Relaxed structures from a DFT study of an extra F atom in amorphous Ta4N5

They can include metastable forms, forms that only their symmetry keeps from distorting, and reference structures, such as a clean host or a free molecule. Many lattices were held, and may come from another functional. Learned potentials proposed many of the starting structures, and made any amorphous part.

A cell of the glass with one added F atom (1 F, 65 N and 52 Ta atoms), relaxed in r2SCAN:
118
Lattice="10.8983 -0.045 0.0814 -0.0471 11.2938 0.0448 0.0775 0.0437 11.3738" pbc="T T T"
Ta 1.482 0.059 0.046
N 7.649 1.3 0.16
N 10.554 9.828 0.171
Ta 6.049 2.768 0.343
N 4.374 7.333 0.26
N 7.721 9.59 0.286
Ta 1.026 8.153 0.441
N 10.25 6.776 0.597
N 4.722 4.332 0.713
Ta 8.511 5.659 0.681
Ta 6.168 11.13 0.656
Ta 3.101 2.927 0.808
Ta 9.071 0.007 0.871
N 4.611 1.35 0.864
Ta 6.487 8.052 0.971
N 2.381 9.624 0.983
N 4.938 9.541 1.171
N 9.68 3.93 1.361
Ta 9.228 8.434 1.412
N 1.394 4.133 1.515
N 1.913 1.236 1.742
Ta 0.092 2.386 1.692
Ta 3.61 11.052 1.951
N 7.252 5.182 2.195
N 1.76 7.341 2.2
Ta 3.754 8.113 2.18
N 9.18 1.454 2.406
N 6.501 2.716 2.449
N 8.924 10.193 2.572
Ta 5.308 4.469 2.796
N 4.053 6.131 2.757
N 5.95 11.169 2.808
Ta 8.403 3.574 2.931
Ta 2.212 5.365 2.977
N 3.514 3.393 3.053
N 6.105 7.897 3.147
N 9.303 7.648 3.291
Ta 7.14 9.783 3.445
Ta 7.684 6.578 3.632
Ta 0.272 8.165 3.576
Ta 2.326 1.905 3.688
N 3.002 0.063 3.828
N 0.311 1.985 3.856
Ta 9.764 0.244 3.972
Ta 6.57 1.407 3.967
N 9.127 4.954 4.109
N 0.152 10.062 4.065
N 3.34 8.254 4.329
N 0.976 6.176 4.421
N 6.099 5.133 4.625
N 8.077 2.542 4.769
Ta 4.451 6.514 4.793
N 7.878 11.097 4.822
N 4.979 1.527 5.019
Ta 3.635 10.055 5.076
Ta 4.368 3.637 5.176
F 5.684 9.665 5.159
Ta 10.042 5.856 5.577
N 2.43 2.716 5.666
N 8.126 6.904 5.663
Ta 1.984 4.802 5.766
Ta 1.955 7.592 5.797
N 10.645 7.895 5.768
N 10.254 0.452 5.995
Ta 0.504 2.284 5.995
Ta 0.098 9.938 6.217
N 10.881 4.106 6.274
N 2.111 9.609 6.264
N 5.475 7.317 6.421
Ta 6.717 5.663 6.527
Ta 7.653 2.791 6.646
N 5.731 3.43 6.879
Ta 4.911 1.236 6.99
N 4.239 10.616 7.088
Ta 8.487 11.183 7.133
N 6.803 0.888 7.235
Ta 8.955 8.076 7.159
N 2.038 6.182 7.325
N 8.288 4.567 7.393
Ta 5.432 8.966 7.445
N 7.366 9.462 7.456
Ta 4.042 6.341 7.717
N 10.027 6.273 7.833
N 8.978 1.961 7.92
N 0.74 2.329 8.052
N 0.556 10.749 8.149
Ta 2.311 9.65 8.328
N 3.775 2.122 8.377
Ta 10.087 3.967 8.353
N 6.072 5.687 8.518
Ta 0.818 6.737 8.725
N 3.905 8.239 8.783
Ta 5.361 3.599 8.856
N 3.647 4.717 9.089
Ta 8.137 6.151 9.091
Ta 2.28 3.185 9.204
N 0.873 4.718 9.223
Ta 7.211 1.22 9.343
Ta 10.384 1.188 9.252
N 8.874 8.073 9.314
N 8.745 11.005 9.265
Ta 10.313 9.543 9.435
Ta 7.218 9.425 9.616
N 1.15 8.548 9.653
N 2.814 10.817 9.821
N 7.105 3.265 9.922
Ta 5.599 7.175 9.893
N 5.714 10.898 9.887
Ta 4.238 1.053 10.204
N 9.352 4.856 10.212
Ta 4.263 9.433 10.609
N 2.271 1.876 10.667
N 1.831 6.477 10.84
Ta 8.99 2.939 10.929
Ta 3.579 5.544 10.911
N 7.13 6.466 11.002
N 10.588 1.363 11.346
Ta 0.388 5.079 11.297

A cell of the glass after its guest was taken out (65 N and 52 Ta atoms), relaxed in r2SCAN:
117
Lattice="10.8983 -0.045 0.0814 -0.0471 11.2938 0.0448 0.0775 0.0437 11.3738" pbc="T T T"
Ta 1.477 0.06 0.057
N 7.644 1.295 0.164
N 4.369 7.341 0.244
N 10.55 9.828 0.172
Ta 6.049 2.764 0.342
N 7.72 9.586 0.292
Ta 1.023 8.156 0.449
N 10.243 6.776 0.593
Ta 6.159 11.117 0.644
N 4.721 4.325 0.699
Ta 8.504 5.66 0.674
Ta 3.093 2.929 0.811
Ta 9.069 0.009 0.88
N 4.609 1.347 0.867
Ta 6.473 8.04 0.973
N 2.36 9.631 1.022
N 4.925 9.539 1.176
N 9.673 3.918 1.359
Ta 9.225 8.43 1.42
N 1.384 4.123 1.519
Ta 0.086 2.376 1.702
N 1.918 1.234 1.75
Ta 3.61 11.06 1.971
N 7.254 5.182 2.191
N 1.755 7.323 2.192
Ta 3.738 8.121 2.185
N 9.172 1.453 2.419
N 6.496 2.712 2.455
N 8.916 10.194 2.583
N 4.057 6.137 2.737
Ta 5.306 4.479 2.786
N 5.919 11.146 2.827
Ta 8.4 3.572 2.934
Ta 2.22 5.356 2.979
N 3.511 3.408 3.054
N 6.093 7.913 3.2
N 9.316 7.644 3.295
Ta 7.123 9.773 3.446
Ta 7.689 6.578 3.633
Ta 0.286 8.16 3.578
Ta 2.336 1.907 3.699
N 3.056 0.093 3.844
N 0.311 1.967 3.863
Ta 9.75 0.23 3.983
Ta 6.569 1.4 3.967
N 9.129 4.948 4.109
N 0.156 10.061 4.069
N 3.32 8.261 4.314
N 0.984 6.169 4.422
N 6.106 5.124 4.609
N 8.083 2.522 4.772
Ta 4.467 6.542 4.771
N 7.845 11.056 4.85
N 4.995 1.582 5.01
Ta 3.66 10.05 5.098
Ta 4.361 3.672 5.169
Ta 10.045 5.853 5.58
N 2.431 2.717 5.669
N 8.139 6.9 5.66
Ta 1.98 4.8 5.775
Ta 1.962 7.587 5.793
N 10.654 7.89 5.773
N 10.25 0.443 6.002
Ta 0.506 2.276 5.995
Ta 0.11 9.929 6.222
N 10.878 4.098 6.276
N 2.123 9.593 6.287
N 5.506 7.324 6.381
Ta 6.713 5.664 6.507
Ta 7.661 2.793 6.648
N 5.741 3.449 6.878
Ta 4.926 1.274 6.98
N 4.301 10.657 7.015
Ta 8.483 11.178 7.127
N 6.811 0.901 7.239
Ta 8.953 8.078 7.151
N 2.05 6.181 7.324
N 8.288 4.57 7.393
Ta 5.431 8.984 7.382
N 7.356 9.461 7.436
Ta 4.062 6.341 7.7
N 10.032 6.271 7.839
N 8.983 1.968 7.926
N 0.741 2.325 8.057
N 0.55 10.745 8.157
Ta 10.085 3.965 8.349
N 3.781 2.13 8.38
Ta 2.296 9.627 8.355
N 6.076 5.69 8.508
Ta 0.828 6.723 8.726
N 3.921 8.255 8.751
Ta 5.358 3.611 8.854
N 3.65 4.723 9.1
Ta 8.136 6.149 9.083
Ta 2.285 3.186 9.208
N 0.869 4.712 9.232
Ta 7.205 1.215 9.347
Ta 10.383 1.187 9.253
N 8.863 8.078 9.301
N 8.739 11.002 9.258
Ta 10.303 9.542 9.436
Ta 7.217 9.428 9.63
N 1.14 8.539 9.657
N 2.811 10.807 9.834
N 7.1 3.256 9.918
Ta 5.599 7.187 9.875
N 5.708 10.89 9.868
Ta 4.232 1.048 10.206
N 9.349 4.853 10.213
Ta 4.276 9.432 10.611
N 2.263 1.876 10.668
N 1.82 6.475 10.84
Ta 8.985 2.937 10.931
Ta 3.58 5.561 10.909
N 7.124 6.472 10.996
N 10.583 1.362 11.35
Ta 0.382 5.078 11.302

A cell of the glass with one added F atom (1 F, 65 N and 52 Ta atoms), relaxed in r2SCAN:
118
Lattice="11.1636 0.2478 0.2012 0.2435 11.2191 0.0495 0.196 0.0477 11.1104" pbc="T T T"
N 1.548 8.754 0.117
Ta 1.357 3.413 0.219
N 5.871 4.222 0.235
Ta 11.306 10.593 0.259
N 0.342 1.353 0.403
N 7.847 9.685 0.544
N 5.278 6.861 0.641
N 3.101 4.604 0.703
Ta 3.576 8.382 0.718
N 5.85 1.333 0.838
Ta 4.449 2.852 0.942
N 0.328 5.174 1.018
Ta 7.099 5.693 1.041
N 10.289 8.868 1.083
N 3.664 10.733 1.396
N 8.9 4.777 1.626
N 2.311 6.986 1.646
Ta 6.416 8.361 1.563
Ta 1.966 0.972 1.726
N 0.833 10.582 2.039
N 8.057 0.742 2.123
Ta 0.895 8.401 2.126
N 1.483 3.035 2.233
Ta 10.177 1.047 2.331
Ta 10.036 6.674 2.339
Ta 8.973 9.83 2.317
Ta 1.955 5.208 2.498
N 4.535 8.42 2.597
N 4.112 2.402 2.749
N 6.698 6.475 2.842
Ta 6.325 1.495 2.867
N 7.178 9.263 3.288
Ta 3.816 10.184 3.312
N 6.666 3.485 3.359
Ta 8.579 4.13 3.507
N 9.945 8.315 3.494
N 5.095 0.153 3.674
N 9.85 2.637 3.683
N 3.626 5.637 3.712
Ta 0.702 2.616 3.999
N 10.071 10.976 3.981
N 2.127 8.884 4.053
Ta 1.18 10.831 4.107
N 0.953 4.757 4.225
Ta 7.862 7.467 4.163
Ta 5.746 5.139 4.272
N 9.329 5.849 4.331
Ta 3.629 7.633 4.315
Ta 3.913 1.698 4.65
N 7.3 0.911 4.749
Ta 6.588 10.232 5.028
N 4.895 9.099 5.195
Ta 10.18 9.352 5.206
N 3.037 11.223 5.24
Ta 9.15 1.326 5.342
N 2.233 2.733 5.372
Ta 2.774 4.774 5.471
N 11.273 1.241 5.624
Ta 6.425 2.754 5.552
N 4.628 3.853 5.579
N 6.424 6.622 5.573
N 8.233 8.987 5.668
N 8.47 3.263 5.808
Ta 10.931 5.891 5.842
N 11.39 7.72 5.83
Ta 7.988 5.282 6.085
N 3.342 6.856 6.248
Ta 1.778 8.629 6.397
N 4.93 1.369 6.462
F 10.869 3.756 6.578
Ta 1.705 1.155 6.652
N 1.32 5.248 6.943
Ta 5.047 7.908 6.915
Ta 4.147 10.492 7.014
N 6.349 10.244 7.216
N 9.41 6.396 7.266
N 10.61 9.62 7.277
Ta 8.466 10.027 7.371
N 8.624 0.836 7.458
N 1.882 10.401 7.454
Ta 4.288 3.299 7.594
Ta 6.366 1.063 7.917
Ta 8.711 2.922 7.879
N 7.44 4.657 8
N 2.583 2.383 8.099
Ta 2.881 6.039 8.124
Ta 0.919 3.692 8.243
N 1.471 7.717 8.181
Ta 10.572 7.788 8.181
N 0.33 1.566 8.302
Ta 10.953 11.169 8.486
Ta 7.791 6.606 8.581
N 6.13 7.666 8.609
N 4.593 4.889 8.76
N 8.726 8.591 8.958
N 10.104 4.012 9.111
N 3.815 10.871 9.142
N 5.244 2.199 9.18
Ta 2.345 9.302 9.287
Ta 6.612 3.582 9.48
Ta 1.944 1.102 9.664
N 1.597 4.891 9.665
N 6.867 11.233 9.728
Ta 6.817 9.233 9.767
N 3.37 7.268 9.984
N 8.229 2.479 10.12
N 10.823 7.056 10.126
N 9.932 11.31 10.157
Ta 10.277 2.258 10.284
N 8.315 5.994 10.391
Ta 4.542 5.664 10.665
Ta 4.624 0.184 10.763
Ta 10.202 5.198 10.87
Ta 1.546 6.659 10.903
Ta 9.096 7.96 11.013
N 3.198 1.909 11.091
Ta 7.986 0.62 11.231
N 5.484 9.409 11.178

A cell of the glass after its guest was taken out (65 N and 52 Ta atoms), relaxed in r2SCAN:
117
Lattice="11.1636 0.2478 0.2012 0.2435 11.2191 0.0495 0.196 0.0477 11.1104" pbc="T T T"
N 1.544 8.743 0.133
Ta 1.369 3.412 0.216
N 5.857 4.239 0.221
Ta 11.295 10.575 0.256
N 0.327 1.341 0.388
N 7.832 9.689 0.546
N 3.087 4.626 0.695
N 5.258 6.865 0.654
Ta 3.571 8.382 0.736
N 5.85 1.353 0.845
Ta 4.456 2.856 0.951
N 0.313 5.146 1.031
Ta 7.097 5.694 1.036
N 10.271 8.865 1.086
N 3.666 10.721 1.414
N 8.89 4.775 1.611
Ta 6.411 8.364 1.567
Ta 1.955 0.945 1.705
N 2.315 6.992 1.696
N 0.83 10.572 2.037
N 8.058 0.754 2.109
Ta 0.879 8.398 2.143
N 1.523 3.012 2.214
Ta 10.183 1.035 2.326
Ta 10.027 6.678 2.326
Ta 8.953 9.835 2.312
Ta 1.933 5.201 2.502
N 4.542 8.425 2.614
N 4.172 2.447 2.776
N 6.697 6.475 2.842
Ta 6.335 1.512 2.885
N 7.163 9.277 3.296
Ta 3.819 10.191 3.333
N 6.698 3.497 3.372
Ta 8.605 4.126 3.496
N 9.922 8.33 3.481
N 9.88 2.641 3.639
N 5.097 0.17 3.69
N 3.623 5.612 3.724
Ta 0.739 2.589 3.962
N 10.067 10.985 3.976
N 2.142 8.903 4.06
Ta 1.173 10.831 4.108
N 0.926 4.715 4.222
Ta 7.852 7.483 4.157
Ta 5.754 5.142 4.289
N 9.329 5.866 4.293
Ta 3.614 7.617 4.285
Ta 3.954 1.709 4.673
N 7.311 0.927 4.757
Ta 6.582 10.249 5.053
N 4.903 9.068 5.218
Ta 10.188 9.364 5.197
Ta 9.177 1.344 5.327
N 3.055 11.232 5.256
N 2.248 2.727 5.357
Ta 2.755 4.758 5.476
N 0.28 7.512 5.504
N 11.273 1.284 5.625
Ta 6.466 2.779 5.566
N 4.641 3.864 5.608
N 6.457 6.617 5.579
N 8.229 9.029 5.655
N 8.579 3.296 5.79
Ta 10.927 5.98 5.785
Ta 8.049 5.297 6.087
N 3.305 6.836 6.237
Ta 1.79 8.637 6.389
N 4.971 1.388 6.481
Ta 1.703 1.153 6.638
N 1.181 5.09 6.884
Ta 4.99 7.877 6.915
Ta 4.154 10.452 7.039
N 9.431 6.46 7.25
N 10.607 9.606 7.274
N 6.36 10.245 7.253
Ta 8.476 10.042 7.369
N 8.624 0.84 7.452
N 1.882 10.406 7.468
Ta 4.277 3.292 7.603
Ta 6.378 1.065 7.93
Ta 8.713 2.913 7.871
N 7.439 4.665 7.975
N 2.62 2.317 8.109
Ta 2.78 5.95 8.136
N 1.453 7.685 8.141
N 0.331 1.559 8.31
Ta 0.954 3.638 8.332
Ta 10.555 7.802 8.252
Ta 10.971 11.149 8.499
Ta 7.788 6.618 8.568
N 6.109 7.651 8.597
N 4.541 4.916 8.742
N 10.105 4.02 9.035
N 8.695 8.62 8.97
N 5.27 2.237 9.177
N 3.815 10.838 9.171
Ta 2.34 9.264 9.291
Ta 6.636 3.602 9.484
Ta 1.953 1.066 9.672
N 1.593 4.916 9.687
Ta 6.784 9.234 9.736
N 6.837 11.244 9.753
N 3.347 7.272 9.975
N 8.219 2.492 10.106
N 10.826 7.068 10.151
N 9.922 11.311 10.155
Ta 10.275 2.262 10.267
N 8.304 5.991 10.38
Ta 4.525 5.687 10.657
Ta 4.625 0.175 10.782
Ta 10.208 5.187 10.852
Ta 1.553 6.656 10.953
Ta 9.073 7.963 11.012
N 3.206 1.901 11.094
Ta 7.981 0.62 11.222
N 5.484 9.4 11.185

A cell of the glass after its guest was taken out (65 N and 52 Ta atoms), relaxed in r2SCAN:
117
Lattice="11.1636 0.2478 0.2012 0.2435 11.2191 0.0495 0.196 0.0477 11.1104" pbc="T T T"
N 1.627 8.861 0.132
Ta 1.409 3.501 0.208
N 5.761 4.235 0.25
N 0.354 1.35 0.377
N 7.872 9.629 0.502
N 5.206 6.831 0.605
Ta 3.606 8.399 0.753
N 5.889 1.311 0.853
N 3.173 4.502 0.949
N 0.259 5.199 0.921
Ta 4.454 2.831 1.008
Ta 6.976 5.687 1.04
N 10.338 8.756 0.988
N 3.671 10.724 1.418
N 2.284 6.935 1.494
Ta 6.418 8.332 1.565
Ta 1.96 0.968 1.719
N 8.82 4.766 1.656
N 0.836 10.572 2.043
N 8.07 0.684 2.113
Ta 0.91 8.392 2.089
N 1.453 3.038 2.212
Ta 10.18 1.008 2.328
Ta 10.009 6.658 2.318
Ta 9.006 9.765 2.259
Ta 1.914 5.24 2.464
N 4.504 8.395 2.607
N 4.126 2.348 2.805
N 6.636 6.504 2.84
Ta 6.348 1.466 2.886
N 7.197 9.271 3.262
Ta 3.814 10.179 3.342
N 6.663 3.478 3.356
Ta 8.571 4.112 3.535
N 9.99 8.321 3.455
N 9.853 2.617 3.623
N 5.119 0.129 3.691
N 3.568 5.64 3.747
Ta 0.714 2.614 3.954
N 10.086 10.961 3.975
Ta 7.831 7.467 4.149
N 2.094 8.89 4.079
Ta 1.183 10.852 4.118
N 0.922 4.743 4.238
Ta 5.71 5.151 4.258
N 9.301 5.873 4.301
Ta 3.59 7.639 4.352
Ta 3.961 1.68 4.699
N 7.317 0.914 4.768
Ta 6.609 10.229 5.038
N 4.9 9.093 5.21
Ta 10.2 9.357 5.197
N 3.057 11.235 5.249
Ta 9.193 1.34 5.3
N 2.261 2.732 5.309
N 0.119 1.059 5.438
Ta 6.465 2.779 5.541
Ta 2.741 4.747 5.488
N 4.651 3.889 5.632
N 6.406 6.608 5.561
N 8.25 8.989 5.647
N 8.595 3.302 5.791
Ta 10.914 5.896 5.829
N 11.363 7.717 5.886
Ta 7.998 5.3 6.087
N 3.266 6.875 6.257
N 4.998 1.414 6.499
Ta 1.766 8.612 6.455
Ta 1.729 1.219 6.664
Ta 5.01 7.897 6.914
N 1.205 5.108 6.954
Ta 4.161 10.487 7.012
N 9.373 6.392 7.242
N 6.367 10.262 7.23
N 10.622 9.647 7.278
Ta 8.482 10.038 7.347
N 8.641 0.828 7.45
N 1.896 10.437 7.445
Ta 4.348 3.361 7.649
Ta 8.714 2.886 7.844
Ta 6.403 1.073 7.938
N 7.375 4.603 7.939
N 2.666 2.422 8.103
Ta 10.521 7.766 8.128
Ta 2.848 6.043 8.158
N 0.398 1.62 8.318
N 1.418 7.695 8.316
Ta 0.976 3.704 8.484
Ta 10.996 11.21 8.459
Ta 7.744 6.595 8.552
N 6.127 7.692 8.582
N 4.635 4.967 8.794
N 8.721 8.578 8.924
N 10.109 4.011 8.992
N 5.349 2.294 9.169
N 3.864 10.902 9.159
Ta 2.363 9.377 9.274
Ta 6.694 3.645 9.565
Ta 2.003 1.133 9.676
N 2.021 4.973 9.772
Ta 6.83 9.24 9.755
N 6.876 11.242 9.755
N 10.675 6.83 9.979
N 3.331 7.341 9.961
N 9.948 11.322 10.125
N 8.255 2.528 10.153
Ta 10.31 2.261 10.256
N 8.166 5.887 10.37
Ta 4.328 5.652 10.694
Ta 1.347 6.879 10.688
Ta 4.65 0.179 10.807
Ta 10.026 5.048 10.942
Ta 9.045 7.855 10.983
N 3.238 1.914 11.111
Ta 8.014 0.587 11.225
N 5.492 9.396 11.171
Ta 11.508 10.656 11.344

A cell of the glass with one added F atom (1 F, 65 N and 52 Ta atoms), relaxed in r2SCAN:
118
Lattice="11.4578 0.0755 -0.0784 0.0746 11.0263 -0.0759 -0.0789 -0.076 11.0974" pbc="T T T"
N 3.633 3.122 0.026
Ta 6.35 7.697 0.134
Ta 10.765 4.781 0.245
Ta 4.418 5.263 0.228
N 0.33 6.596 0.28
Ta 9.771 10.089 0.26
Ta 0.888 8.616 0.408
N 8.146 8.579 0.543
Ta 3.831 8.78 0.628
N 3.775 10.785 0.739
N 6.632 0.82 0.808
N 1.473 1.596 0.78
Ta 5.47 2.596 0.964
N 10.417 0.984 1.115
N 6.307 5.959 1.173
Ta 10.003 7.495 1.162
Ta 8.484 1.945 1.29
N 1.189 4.137 1.285
Ta 8.258 5.043 1.646
N 2.507 7.884 1.78
N 0.984 10.028 1.833
N 9.887 3.811 1.925
Ta 1.478 6.104 1.948
N 5.641 8.815 1.948
N 6.936 3.362 2.045
N 3.499 5.371 2.029
Ta 0.055 2.525 2.114
Ta 2.981 3.426 2.242
Ta 5.316 10.992 2.186
N 4.104 1.719 2.313
N 9.727 9.442 2.285
Ta 2.303 0.441 2.406
Ta 7.703 8.775 2.592
N 8.691 6.924 2.771
Ta 5.622 4.85 2.888
Ta 10.99 10.948 2.95
F 7.403 10.783 3.059
N 8.992 1.645 3.292
Ta 1.52 8.799 3.419
Ta 10.249 5.256 3.493
N 7.754 4.898 3.737
N 0.752 6.101 3.732
Ta 10.309 8.14 3.96
Ta 5.185 8.447 3.988
Ta 7.375 2.814 4.089
N 11.355 3.551 4.14
N 2.836 3.459 4.21
N 5.403 6.438 4.179
N 1.379 10.82 4.179
Ta 4.606 1.865 4.329
N 5.221 10.649 4.293
Ta 1.367 1.995 4.616
N 8.481 8.823 4.596
Ta 7.605 6.8 4.694
N 3.243 8.515 4.688
N 5.463 3.742 4.825
Ta 9.912 1.918 5.041
Ta 3.298 10.511 5.107
N 9.81 6.423 5.294
N 0.566 8.355 5.304
Ta 7.171 10.19 5.273
Ta 1.123 4.908 5.394
N 6.528 1.51 5.727
N 8.599 3.38 5.735
Ta 11.439 10.447 5.732
N 3.094 1.53 5.822
N 6.132 8.279 5.811
N 9.213 0.217 5.926
N 3.011 5.663 5.923
Ta 3.42 3.597 6.237
Ta 5.209 6.233 6.244
Ta 2.341 7.472 6.193
N 0.242 1.437 6.292
N 7.157 5.685 6.372
Ta 6.584 3.559 6.609
Ta 11.023 7.344 6.798
N 1.96 10.15 6.845
N 11.364 4.823 6.872
Ta 9.265 4.933 6.904
N 4.551 10.582 7.066
N 7.291 10.12 7.263
N 4.895 4.594 7.488
N 10.755 9.43 7.468
N 4.162 7.536 7.576
Ta 2.977 0.835 7.737
Ta 5.976 0.995 7.699
Ta 0.25 2.867 7.766
Ta 9.21 10.816 7.803
Ta 5.603 9.146 7.858
N 9.561 6.716 8.049
N 1.28 7.453 8.012
N 2.393 2.928 8.103
N 7.995 4.173 8.324
N 10.435 1.276 8.467
Ta 1.106 9.519 8.612
N 7.704 1.178 8.898
Ta 4.35 3.345 8.947
Ta 2.995 7.024 9.094
N 4.527 1.265 9.239
Ta 9.093 2.661 9.21
N 1.74 0.361 9.281
N 6.988 6.897 9.423
N 8.722 9.654 9.491
Ta 8.806 7.605 9.571
N 11.11 3.494 9.698
N 2.866 5.113 9.703
N 5.702 9.324 9.883
Ta 7.373 4.95 9.995
N 2.358 8.677 10.092
Ta 7.077 10.768 10.115
N 11.386 10.086 10.194
Ta 11.388 1.116 10.33
Ta 1.659 3.59 10.357
N 5.737 3.909 10.396
Ta 2.974 1.052 10.642
N 4.36 7.056 10.635
N 9.02 5.97 10.934
N 8.412 3.384 10.998
